Relaxed structures from a DFT study of C on N's site next to O on N's site in BN (F-43m)

They can include metastable forms and reference structures, such as a clean host or a free molecule. Learned potentials proposed many of the starting structures, and made any amorphous part.

A periodic cell (B128CN126O), relaxed in DD-r2SCAN (22.4% exact exchange):
256
Lattice="-7.1836 7.1836 7.1836 7.1836 -7.1836 7.1836 7.1836 7.1836 -7.1836" pbc="T T T"
B 7.181 5.389 -5.387
N 8.079 4.491 -4.488
N 6.283 6.285 -4.491
B 3.59 3.592 -3.592
B 7.181 3.594 -3.592
B 10.774 3.591 -3.593
B 5.384 5.391 -3.593
N 4.489 2.695 -2.693
N 8.08 2.695 -2.693
N 11.672 2.693 -2.693
N 6.283 4.492 -2.694
N 9.876 4.489 -2.693
N 4.485 6.289 -2.697
N 8.083 6.282 -2.693
N 6.295 8.07 -2.696
C 4.485 9.877 -2.697
B 3.592 1.797 -1.795
B 7.183 1.797 -1.797
B 1.794 3.592 -1.796
B 5.385 3.595 -1.797
B 8.977 3.593 -1.799
B 3.589 5.391 -1.798
B 7.18 5.391 -1.797
B 5.385 7.193 -1.797
B 3.594 8.989 -1.793
B 1.805 10.774 -1.787
N 0.897 0.898 -0.898
N 4.49 0.9 -0.896
N 8.082 0.9 -0.896
N 2.694 2.695 -0.899
N 6.284 2.695 -0.898
N 9.876 2.693 -0.898
N 4.488 4.492 -0.899
N 8.079 4.489 -0.898
N 2.69 6.285 -0.899
N 6.285 6.284 -0.897
N 4.486 8.07 -0.886
N 2.678 9.879 -0.882
B 3.591 0.003 0.004
B 7.182 0 0
B 1.796 1.798 0
B 5.385 1.797 0.001
B 8.979 1.795 -0.008
B 12.576 1.79 -0.002
B 0 3.591 0.002
B 3.59 3.594 -0.001
B 7.175 3.596 -0.007
B 10.773 3.588 -0.002
B 1.795 5.389 0
B 5.385 5.391 -0.002
B 8.973 5.392 -0.003
B -0.002 7.183 0.002
B 3.594 7.185 0
B 1.794 8.984 0.004
B 0 10.775 0.002
N 0.896 -0.897 0.898
N 4.489 -0.892 0.905
N 8.081 -0.897 0.899
N 2.693 0.9 0.899
N 6.285 0.9 0.9
N 9.876 0.899 0.898
N 13.469 0.896 0.895
N 0.901 2.694 0.894
N 4.489 2.695 0.899
N 8.08 2.694 0.898
N 11.664 2.691 0.906
N 2.694 4.491 0.897
N 6.284 4.489 0.898
N 9.873 4.482 0.905
N 0.897 6.286 0.898
N 4.489 6.282 0.901
N 8.081 6.284 0.899
N -0.9 8.082 0.899
N 2.692 8.082 0.9
N 6.286 8.08 0.901
N 0.892 9.878 0.903
B 3.589 -1.794 1.798
B 1.794 0.002 1.798
B 5.383 0.001 1.799
B 8.978 -0.01 1.796
B 12.57 -0.007 1.79
B 0.003 1.8 1.795
B 3.589 1.797 1.798
B 7.174 1.795 1.797
B 10.81 1.751 1.759
B -1.789 3.59 1.807
B 1.796 3.594 1.795
B 5.383 3.593 1.795
B 8.941 3.618 1.759
B 0.001 5.388 1.797
B 3.591 5.388 1.796
B 7.178 5.392 1.792
B -1.796 7.185 1.798
B 1.796 7.185 1.795
B 5.387 7.184 1.794
B -0.002 8.981 1.798
B 3.592 8.981 1.793
B -1.797 10.775 1.796
B 1.794 10.777 1.797
N 4.488 -2.694 2.695
N 8.079 -2.696 2.695
N 11.671 -2.694 2.693
N 2.692 -0.897 2.696
N 6.283 -0.898 2.696
N 9.873 -0.903 2.691
N 0.898 0.898 2.693
N 4.488 0.899 2.697
N 8.08 0.899 2.694
N 11.664 0.889 2.676
N -0.884 2.695 2.68
N 2.693 2.695 2.694
N 6.284 2.693 2.694
O 9.84 2.679 2.658
N 0.901 4.493 2.692
N 4.489 4.488 2.695
N 8.086 4.482 2.691
N -0.896 6.29 2.694
N 2.695 6.287 2.694
N 6.287 6.283 2.694
N -2.694 8.082 2.695
N 0.898 8.084 2.694
N 4.49 8.081 2.694
N -0.9 9.878 2.695
N 2.693 9.878 2.695
B 1.794 -1.795 3.593
B 5.384 -1.799 3.593
B 8.975 -1.801 3.592
B -0.001 0.001 3.596
B 3.588 0 3.594
B 7.174 -0.01 3.597
B 10.77 -0.001 3.588
B -1.795 1.806 3.596
B 1.791 1.797 3.593
B 5.383 1.794 3.594
B 8.941 1.751 3.628
B -0.003 3.595 3.593
B 3.589 3.591 3.592
B 7.18 3.588 3.591
B -1.784 5.394 3.6
B 1.796 5.39 3.591
B 5.387 5.386 3.591
B -3.59 7.186 3.595
B 0.003 7.186 3.593
B 3.592 7.184 3.589
B -1.796 8.981 3.593
B 1.796 8.981 3.59
B 5.387 8.979 3.59
B -3.521 3.662 3.665
N 8.08 -4.491 4.491
N 6.281 -2.697 4.492
N 9.875 -2.694 4.489
N 4.487 -0.9 4.492
N 8.073 -0.904 4.491
N 2.692 0.897 4.492
N 6.283 0.896 4.491
N 9.858 0.889 4.482
N 0.897 2.695 4.49
N 4.489 2.693 4.49
N 8.088 2.691 4.482
N -0.883 4.507 4.492
N 2.694 4.49 4.489
N 6.288 4.486 4.488
N -2.692 6.29 4.493
N 0.903 6.292 4.49
N 4.491 6.284 4.489
N -4.49 8.082 4.491
N -0.897 8.084 4.491
N 2.695 8.083 4.49
N 6.285 8.081 4.489
B 7.183 -5.389 5.388
B 5.385 -3.595 5.388
B 3.589 -1.798 5.389
B 7.179 -1.8 5.39
B 1.792 0 5.389
B 5.384 -0.003 5.391
B 8.972 -0.007 5.389
B -0.007 1.797 5.388
B 3.588 1.795 5.389
B 7.179 1.79 5.394
B -1.796 3.592 5.39
B 1.792 3.591 5.388
B 5.387 3.589 5.387
B -3.585 5.394 5.402
B 0.003 5.391 5.386
B 3.592 5.385 5.385
B 7.185 5.386 5.388
B -5.388 7.185 5.39
B -1.794 7.186 5.391
B 1.797 7.184 5.385
B 5.389 7.181 5.385
B 3.592 8.978 5.384
N 6.282 -4.491 6.288
N 4.486 -2.697 6.29
N 8.079 -2.695 6.286
N 2.692 -0.901 6.289
N 6.282 -0.9 6.287
N 0.899 0.896 6.288
N 4.488 0.897 6.286
N 8.077 0.896 6.287
N -0.886 2.695 6.299
N 2.693 2.693 6.286
N 6.286 2.693 6.284
N -2.694 4.507 6.303
N 0.9 4.491 6.287
N 4.49 4.487 6.283
N 8.08 4.489 6.285
N -4.492 6.29 6.289
N -0.896 6.291 6.289
N 2.694 6.285 6.285
N 6.286 6.283 6.284
N 4.489 8.08 6.285
B 5.386 -1.797 7.186
B -0.003 0.002 7.182
B 3.59 0.001 7.185
B -1.797 1.797 7.178
B 1.794 1.795 7.184
B 5.386 1.795 7.185
B -3.593 3.595 7.183
B 0 3.588 7.185
B 3.59 3.589 7.182
B -5.388 5.388 7.187
B -1.799 5.391 7.188
B 1.795 5.384 7.182
B 5.388 5.383 7.18
B -7.183 7.183 7.183
B 3.595 7.174 7.176
N 6.283 -2.694 8.082
N 4.487 -0.897 8.081
N 2.693 0.898 8.083
N -2.695 2.695 8.082
N 0.901 2.693 8.086
N 4.489 2.693 8.081
N -4.493 4.493 8.086
N -0.898 4.491 8.085
N 2.693 4.488 8.081
N 6.284 4.489 8.081
N 4.489 6.279 8.075
B 3.593 -1.788 8.983
B 1.795 0.003 8.98
B -0.001 1.795 8.979
B 3.591 1.796 8.981
B -1.798 3.591 8.978
B 1.795 3.589 8.98
B -0.003 5.384 8.98
B 3.59 5.383 8.977
N 4.484 -2.681 9.869
N 2.693 -0.895 9.878
N 0.897 0.898 9.879
N -0.899 2.693 9.878
N 2.694 2.693 9.879
B 1.798 -1.788 10.779
B 0 0.001 10.775
B 1.795 1.796 10.777
B -0.003 3.589 10.776
N 2.684 -2.681 11.67
N 0.896 -0.897 11.672

A periodic cell (B128CN126O, charge +1, net moment 1 μB), relaxed in r2SCAN:
256
Lattice="-7.2192 7.2192 7.2192 7.2192 -7.2192 7.2192 7.2192 7.2192 -7.2192" pbc="T T T"
N 6.315 8.12 -6.315
N 8.121 4.512 -4.513
N 6.314 6.316 -4.513
B 5.411 5.409 -3.611
B 7.227 7.209 -3.614
B 5.444 8.976 -3.628
N 4.511 2.708 -2.706
N 8.122 2.709 -2.708
N 6.315 4.512 -2.709
N 4.507 6.315 -2.71
N 8.12 6.316 -2.708
N 6.315 8.117 -2.706
B 3.609 1.806 -1.803
B 7.22 1.808 -1.805
B 5.411 3.61 -1.806
B 9.022 3.611 -1.809
B 3.605 5.409 -1.804
B 7.215 5.415 -1.808
B 5.41 7.21 -1.802
B 3.61 8.981 -1.806
B 1.812 10.829 -1.804
N 0.901 0.902 -0.902
N 4.513 0.906 -0.9
N 8.125 0.907 -0.899
N 11.732 0.902 -0.903
N 2.704 2.707 -0.9
N 6.316 2.709 -0.902
N 9.926 2.708 -0.903
N 4.509 4.511 -0.903
N 8.119 4.513 -0.905
N 2.703 6.312 -0.902
N 6.314 6.315 -0.904
N 4.508 8.107 -0.897
N 2.707 9.933 -0.904
B 3.612 0.004 0.003
B 7.222 0.004 0.003
B 1.805 1.803 0
B 5.413 1.808 0.002
B 9.025 1.808 -0.008
B -0.004 3.608 0.003
B 3.607 3.609 0.001
B 7.209 3.616 -0.009
B 10.823 3.61 -0.007
B 1.8 5.41 0.003
B 5.41 5.414 -0.001
B -0.005 7.215 0.004
B 3.608 7.21 0.005
B 1.804 9.016 0.003
B 0.002 10.826 -0.002
N 0.902 -0.903 0.902
N 4.513 -0.896 0.907
N 8.125 -0.898 0.906
N 2.705 0.904 0.905
N 6.319 0.907 0.906
N 9.929 0.907 0.907
N 0.898 2.707 0.907
N 4.511 2.708 0.904
N 8.122 2.711 0.904
N 11.722 2.705 0.911
N -0.908 4.51 0.907
N 2.705 4.511 0.904
N 6.314 4.513 0.901
N 9.92 4.509 0.906
N 0.9 6.315 0.904
N 4.51 6.313 0.904
N -0.903 8.122 0.903
N 2.707 8.121 0.901
N 0.904 9.927 0.9
N -0.901 11.729 0.9
B 3.611 -1.803 1.806
B 7.219 -1.806 1.807
B 1.808 -0.002 1.803
B 5.414 0.003 1.809
B 9.025 -0.009 1.807
B 12.643 -0.018 1.792
B 0.007 1.796 1.801
B 3.608 1.807 1.807
B 7.21 1.807 1.807
B 10.865 1.765 1.762
B -1.807 3.614 1.811
B 1.804 3.61 1.808
B 5.409 3.611 1.804
B 8.977 3.65 1.759
B -0.001 5.415 1.809
B 3.608 5.413 1.806
B 7.21 5.423 1.797
B -1.806 7.222 1.806
B 1.804 7.218 1.806
B 5.413 7.221 1.803
B 0 9.022 1.805
B 3.611 9.025 1.803
B -1.805 10.826 1.804
B 1.807 10.828 1.804
B 0.003 12.628 1.801
N 4.511 -2.706 2.707
N 8.12 -2.709 2.709
N 2.706 -0.901 2.708
N 6.316 -0.901 2.71
N 9.924 -0.908 2.706
N 0.899 0.903 2.709
N 4.511 0.904 2.71
N 8.124 0.906 2.71
N 11.72 0.902 2.705
N -0.911 2.714 2.718
N 2.706 2.708 2.709
N 6.316 2.708 2.708
O 9.901 2.705 2.68
N 0.902 4.514 2.709
N 4.511 4.511 2.708
N 8.125 4.508 2.702
N -0.902 6.321 2.708
N 2.707 6.318 2.707
N 6.317 6.316 2.705
N -2.707 8.123 2.708
N 0.903 8.123 2.707
N 4.512 8.122 2.705
N -0.902 9.927 2.706
N 2.708 9.927 2.706
N -2.708 11.729 2.706
B 1.806 -1.806 3.607
B 5.411 -1.806 3.612
B 9.019 -1.813 3.611
B 3.608 0.001 3.611
B 7.209 -0.01 3.617
B 10.82 -0.018 3.608
B 1.805 1.808 3.613
B 5.41 1.804 3.612
B 0.004 3.618 3.619
B 3.609 3.611 3.611
B 7.213 3.608 3.606
B -1.794 5.428 3.618
B 1.807 5.418 3.612
B 5.414 5.414 3.607
B -3.609 7.226 3.611
B 0.003 7.224 3.612
B 3.611 7.22 3.608
B -1.804 9.025 3.61
B 1.806 9.026 3.608
B -3.611 10.826 3.61
B -0.001 10.828 3.608
B 8.978 1.757 3.652
B -3.561 3.686 3.651
N 4.511 -4.512 4.512
N 8.119 -4.513 4.513
N 2.706 -2.707 4.512
N 6.312 -2.71 4.514
N 9.923 -2.71 4.513
N 4.509 -0.903 4.514
N 8.114 -0.91 4.514
N 2.705 0.903 4.513
N 6.315 0.901 4.514
N 9.91 0.888 4.506
N 0.902 2.71 4.514
N 4.512 2.707 4.512
N 8.13 2.704 4.504
C -2.735 2.753 4.532
N -0.884 4.535 4.516
N 2.708 4.514 4.513
N 6.321 4.51 4.509
N -2.705 6.323 4.515
N 0.909 6.326 4.514
N 4.514 6.317 4.511
N -4.513 8.123 4.513
N -0.9 8.125 4.514
N 2.71 8.124 4.512
B 5.411 -3.611 5.414
B 9.02 -3.612 5.416
B 3.606 -1.805 5.414
B 7.212 -1.812 5.418
B 1.803 0.002 5.414
B 5.409 -0.002 5.418
B 9.01 -0.019 5.421
B 0.002 1.811 5.42
B 3.608 1.806 5.415
B 7.213 1.798 5.421
B -1.779 3.62 5.419
B 1.806 3.613 5.417
B 5.415 3.608 5.413
B -3.602 5.427 5.423
B 0.01 5.425 5.417
B 3.612 5.414 5.413
B 7.221 5.414 5.411
B -5.414 7.222 5.413
B -1.801 7.225 5.419
B 1.809 7.223 5.413
B 5.416 7.218 5.41
B 3.611 9.024 5.41
N 6.313 -4.514 6.32
N 4.507 -2.709 6.321
N 8.117 -2.711 6.32
N 2.704 -0.902 6.317
N 6.313 -0.905 6.32
N 0.902 0.903 6.316
N 4.51 0.903 6.317
N 8.119 0.899 6.317
N -0.888 2.712 6.329
N 2.707 2.708 6.317
N 6.319 2.706 6.315
N -2.707 4.532 6.331
N 0.907 4.517 6.32
N 4.514 4.511 6.315
N 8.124 4.511 6.313
N -4.513 6.322 6.318
N -0.898 6.325 6.322
N 2.71 6.319 6.318
N 6.319 6.315 6.315
B 5.418 -5.419 7.212
B 1.796 -1.796 7.211
B 5.41 -1.805 7.221
B -0.004 0.004 7.217
B 3.607 0.004 7.218
B -1.804 1.808 7.216
B 1.804 1.807 7.22
B 5.413 1.804 7.22
B -3.603 3.612 7.217
B 0.006 3.611 7.224
B 3.61 3.608 7.218
B -5.411 5.413 7.218
B -1.799 5.423 7.225
B 1.808 5.414 7.22
B 5.418 5.409 7.214
B -7.215 7.215 7.214
B 3.616 7.212 7.211
N 0.899 -0.9 8.119
N 4.508 -0.899 8.12
N -0.904 0.903 8.12
N 2.706 0.904 8.121
N -2.707 2.709 8.119
N 0.906 2.709 8.125
N 4.513 2.707 8.121
N -4.512 4.514 8.122
N -0.9 4.516 8.125
N 2.709 4.511 8.122
N 4.513 6.313 8.119
B 3.606 -1.788 9.021
B 1.802 0.007 9.022
B -0.001 1.807 9.023
B 3.609 1.806 9.024
B -1.804 3.611 9.023
B 1.805 3.608 9.026
B 3.609 5.406 9.022
N 4.503 -2.689 9.914
N 2.704 -0.895 9.924
N 0.901 0.904 9.926
N -0.904 2.708 9.926
N 2.707 2.707 9.928
B 1.802 -1.789 10.824
B -0.002 0.004 10.826
B -1.806 1.806 10.826
B 1.803 1.806 10.829
B -3.61 3.61 10.827
B -0.003 3.608 10.829
N 2.695 -2.689 11.725
N 0.9 -0.899 11.728
N -0.903 0.903 11.73
B -0.001 1.804 12.632

A periodic cell (B128CN126O), relaxed in r2SCAN:
256
Lattice="-7.2192 7.2192 7.2192 7.2192 -7.2192 7.2192 7.2192 7.2192 -7.2192" pbc="T T T"
B 7.217 5.415 -5.414
N 8.119 4.513 -4.51
N 6.314 6.317 -4.514
B 3.608 3.61 -3.609
B 7.217 3.612 -3.61
B 10.827 3.609 -3.61
B 5.411 5.418 -3.611
B 9.022 5.415 -3.608
N 4.511 2.708 -2.706
N 8.12 2.709 -2.707
N 11.73 2.706 -2.707
N 6.314 4.514 -2.707
N 9.925 4.511 -2.706
N 4.507 6.32 -2.71
N 8.123 6.314 -2.706
N 6.326 8.11 -2.709
C 4.508 9.926 -2.71
B 3.609 1.806 -1.804
B 7.218 1.806 -1.806
B 1.803 3.609 -1.804
B 5.411 3.613 -1.806
B 9.022 3.61 -1.808
B 3.607 5.418 -1.807
B 7.216 5.418 -1.806
B 5.412 7.228 -1.805
B 3.613 9.035 -1.803
B 1.814 10.827 -1.796
N 0.902 0.903 -0.903
N 4.512 0.905 -0.9
N 8.122 0.905 -0.901
N 2.707 2.708 -0.903
N 6.315 2.709 -0.902
N 9.925 2.706 -0.903
N 4.51 4.514 -0.904
N 8.119 4.512 -0.902
N 2.704 6.317 -0.904
N 6.316 6.316 -0.902
N 4.508 8.11 -0.891
N 2.691 9.928 -0.887
B 3.609 0.003 0.005
B 7.218 -0.001 0
B 1.805 1.807 0
B 5.411 1.806 0.001
B 9.023 1.804 -0.008
B 12.638 1.798 -0.003
B 0 3.609 0.002
B 3.608 3.612 -0.001
B 7.21 3.614 -0.008
B 10.826 3.606 -0.002
B 1.804 5.415 -0.001
B 5.411 5.418 -0.002
B 9.018 5.418 -0.004
B -0.002 7.218 0.002
B 3.612 7.221 0
B 1.803 9.029 0.004
B 0 10.828 0.002
N 0.9 -0.902 0.903
N 4.511 -0.896 0.909
N 8.121 -0.902 0.904
N 2.706 0.905 0.904
N 6.317 0.905 0.905
N 9.925 0.902 0.902
N 13.535 0.901 0.899
N 0.906 2.708 0.898
N 4.511 2.709 0.903
N 8.119 2.708 0.902
N 11.722 2.704 0.911
N 2.707 4.513 0.901
N 6.315 4.512 0.902
N 9.922 4.504 0.909
N 0.901 6.317 0.902
N 4.511 6.314 0.905
N 8.121 6.315 0.903
N -0.905 8.122 0.903
N 2.705 8.122 0.904
N 6.317 8.12 0.905
N 0.897 9.927 0.907
B 3.607 -1.803 1.807
B 1.802 0.002 1.807
B 5.41 0.001 1.808
B 9.023 -0.011 1.805
B 12.633 -0.007 1.799
B 0.003 1.81 1.804
B 3.606 1.806 1.807
B 7.209 1.804 1.806
B 10.865 1.758 1.766
B -1.797 3.608 1.816
B 1.804 3.612 1.804
B 5.41 3.61 1.804
B 8.984 3.637 1.766
B 0.001 5.415 1.806
B 3.609 5.415 1.804
B 7.214 5.418 1.8
B -1.805 7.221 1.807
B 1.806 7.221 1.804
B 5.414 7.219 1.803
B -0.002 9.026 1.807
B 3.609 9.025 1.802
B -1.806 10.829 1.805
B 1.803 10.831 1.806
N 4.51 -2.707 2.709
N 11.729 -2.708 2.706
N 2.705 -0.901 2.71
N 6.314 -0.903 2.709
N 9.922 -0.908 2.704
N 0.903 0.903 2.707
N 4.51 0.904 2.71
N 8.12 0.902 2.707
N 11.721 0.893 2.689
N -0.889 2.709 2.693
N 2.706 2.708 2.708
N 6.315 2.706 2.708
O 9.887 2.691 2.67
N 0.906 4.515 2.705
N 4.512 4.511 2.708
N 8.127 4.504 2.705
N -0.901 6.321 2.707
N 2.708 6.318 2.707
N 6.318 6.314 2.707
N -2.707 8.122 2.709
N 0.902 8.124 2.708
N 4.512 8.121 2.707
N -0.905 9.927 2.709
N 2.706 9.927 2.708
B 5.41 -1.808 3.611
B 9.02 -1.81 3.609
B -0.002 0.002 3.614
B 3.605 0 3.612
B 7.209 -0.01 3.615
B 10.823 -0.001 3.606
B -1.805 1.816 3.614
B 1.8 1.806 3.611
B 5.409 1.803 3.612
B 8.984 1.758 3.648
B -0.003 3.613 3.61
B 3.607 3.609 3.61
B 7.215 3.606 3.608
B -1.792 5.422 3.618
B 1.805 5.416 3.608
B 5.414 5.412 3.608
B -3.608 7.222 3.613
B 0.003 7.222 3.61
B 3.61 7.219 3.607
B -1.805 9.026 3.611
B 1.805 9.025 3.608
B 5.414 9.023 3.608
B -3.534 3.682 3.687
N 8.12 -4.513 4.513
N 6.312 -2.71 4.514
N 9.924 -2.708 4.512
N 4.509 -0.904 4.515
N 8.113 -0.909 4.513
N 2.705 0.902 4.514
N 6.314 0.9 4.514
N 9.906 0.893 4.504
N 0.901 2.708 4.512
N 4.511 2.706 4.512
N 8.128 2.704 4.505
N -0.887 4.53 4.514
N 2.707 4.512 4.512
N 6.32 4.508 4.51
N -2.705 6.321 4.516
N 0.908 6.323 4.513
N 4.513 6.315 4.511
N -4.512 8.122 4.514
N -0.902 8.124 4.514
N 2.709 8.123 4.512
N 6.316 8.121 4.512
B 7.219 -5.416 5.415
B 5.412 -3.612 5.415
B 3.607 -1.807 5.416
B 7.214 -1.809 5.416
B 1.801 0 5.416
B 5.41 -0.003 5.418
B 9.016 -0.007 5.415
B -0.007 1.806 5.415
B 3.606 1.804 5.415
B 7.215 1.798 5.421
B -1.805 3.609 5.416
B 1.801 3.609 5.414
B 5.413 3.607 5.413
B -3.603 5.422 5.429
B 0.003 5.417 5.412
B 3.61 5.411 5.412
B 7.221 5.413 5.414
B -5.414 7.221 5.416
B -1.803 7.221 5.418
B 1.806 7.22 5.412
B 5.416 7.216 5.412
B 3.61 9.022 5.411
N 6.314 -4.513 6.319
N 4.508 -2.711 6.321
N 8.119 -2.708 6.317
N 2.706 -0.905 6.32
N 6.313 -0.905 6.319
N 0.903 0.901 6.319
N 4.51 0.901 6.318
N 8.117 0.901 6.318
N -0.89 2.708 6.331
N 2.706 2.706 6.317
N 6.317 2.706 6.315
N -2.707 4.53 6.334
N 0.904 4.514 6.319
N 4.512 4.509 6.314
N 8.121 4.512 6.316
N -4.514 6.321 6.32
N -0.901 6.322 6.32
N 2.708 6.316 6.316
N 6.317 6.314 6.315
N 4.512 8.119 6.316
B 5.413 -1.806 7.222
B -0.003 0.002 7.218
B 3.608 0.001 7.221
B -1.806 1.806 7.214
B 1.803 1.804 7.22
B 5.413 1.803 7.22
B -3.611 3.613 7.218
B 0 3.605 7.221
B 3.608 3.607 7.218
B -5.415 5.415 7.222
B -1.808 5.417 7.224
B 1.804 5.411 7.218
B 5.414 5.41 7.216
B -7.219 7.218 7.219
B 3.613 7.209 7.211
N 6.314 -2.707 8.122
N 4.509 -0.902 8.121
N 2.707 0.902 8.123
N -2.709 2.708 8.122
N 0.905 2.706 8.126
N 4.511 2.706 8.121
N -4.515 4.515 8.126
N -0.902 4.514 8.125
N 2.706 4.51 8.121
N 6.315 4.511 8.121
N 4.511 6.31 8.115
B 3.611 -1.797 9.028
B 1.804 0.003 9.025
B -0.001 1.804 9.024
B 3.609 1.805 9.025
B -1.807 3.609 9.022
B 1.804 3.606 9.025
B -0.003 5.411 9.024
B 3.608 5.409 9.021
N 4.507 -2.694 9.919
N 2.706 -0.899 9.927
N 0.902 0.902 9.928
N -0.904 2.706 9.927
N 2.707 2.707 9.928
N 0.9 4.51 9.927
B 1.807 -1.797 10.832
B 0 0.001 10.829
B 1.804 1.805 10.83
B -0.003 3.607 10.829
N 2.698 -2.694 11.728
N 0.9 -0.902 11.73
